Relaxed surfaces of GeTiO4 (I-4)

Miller indices refer to the conventional cell with roughly a = 5.2 Å, c = 8.2 Å. A slab's termination, or an adsorbate's site, needn't be the most stable one. Unless it was free, the lattice is the bulk crystal's, which may come from another functional.

A (112) slab (5 Ge, 20 O and 5 Ti atoms), relaxed in r2SCAN with the first 12 atoms held:
30
Lattice="5.6137 0 0 0 7.8011 0 0 0 27.1147" pbc="T T F"
O 1.604 0.626 11.118
O 4.464 1.281 11.11
Ge 0 0 11.349
Ti 2.807 1.95 11.349
O 2.624 2.62 13.014
O 5.438 7.175 12.96
O 4.508 4.527 13.923
O 1.754 5.181 13.915
Ge 2.903 3.901 14.154
Ti 0.097 5.851 14.154
O 2.728 3.274 15.765
O 5.528 6.52 15.819
O 2.409 2.666 7.333
O 5.238 7.058 7.455
O 4.411 4.393 8.4
O 1.698 5.258 8.397
Ge 2.752 3.872 8.518
Ti 5.564 5.805 8.589
O 2.536 3.253 10.164
O 5.326 6.468 10.304
O 2.063 0.491 16.42
O 4.941 1.498 16.47
Ge 0.414 0.218 16.794
Ti 3.171 1.909 16.83
Ti 5.269 5.534 17.667
O 0.913 4.408 18.119
O 3.66 5.039 18.145
O 0.085 7.204 18.308
O 2.845 2.43 18.469
Ge 2.426 4.09 19.189

A (112) slab (5 Ge, 20 O and 5 Ti atoms), relaxed in r2SCAN with the first 12 atoms held:
30
Lattice="5.6137 0 0 0 7.8011 0 0 0 27.1147" pbc="T T F"
O 1.604 0.626 11.118
O 4.464 1.281 11.11
Ge 0 0 11.349
Ti 2.807 1.95 11.349
O 2.624 2.62 13.014
O 5.438 7.175 12.96
O 4.508 4.527 13.923
O 1.754 5.181 13.915
Ge 2.903 3.901 14.154
Ti 0.097 5.851 14.154
O 2.728 3.274 15.765
O 5.528 6.52 15.819
O 2.343 2.58 7.395
O 5.24 7.108 7.48
O 4.34 4.44 8.339
O 1.632 5.21 8.37
Ge 2.713 3.847 8.507
Ti 5.525 5.814 8.583
O 2.55 3.266 10.176
O 5.317 6.466 10.307
O 2.063 0.491 16.421
O 4.94 1.496 16.473
Ge 0.414 0.217 16.796
Ti 3.17 1.909 16.83
Ti 5.268 5.533 17.663
O 0.908 4.4 18.112
O 3.657 5.037 18.133
O 0.087 7.2 18.309
O 2.843 2.43 18.469
Ge 2.423 4.092 19.181
